Relaxed crystal structures

La2NHCl2 (Ibam), relaxed in HSE06:
{"group": "Ibam", "cell": {"a": 5.786, "b": 13.957, "c": 5.932}, "sites": [["La", "8j", 0.2171, 0.0911, 0], ["N", "4a", 0, 0, 0.25], ["H", "4b", 0.5, 0, 0.25], ["Cl", "8j", 0.2208, 0.3179, 0]]}
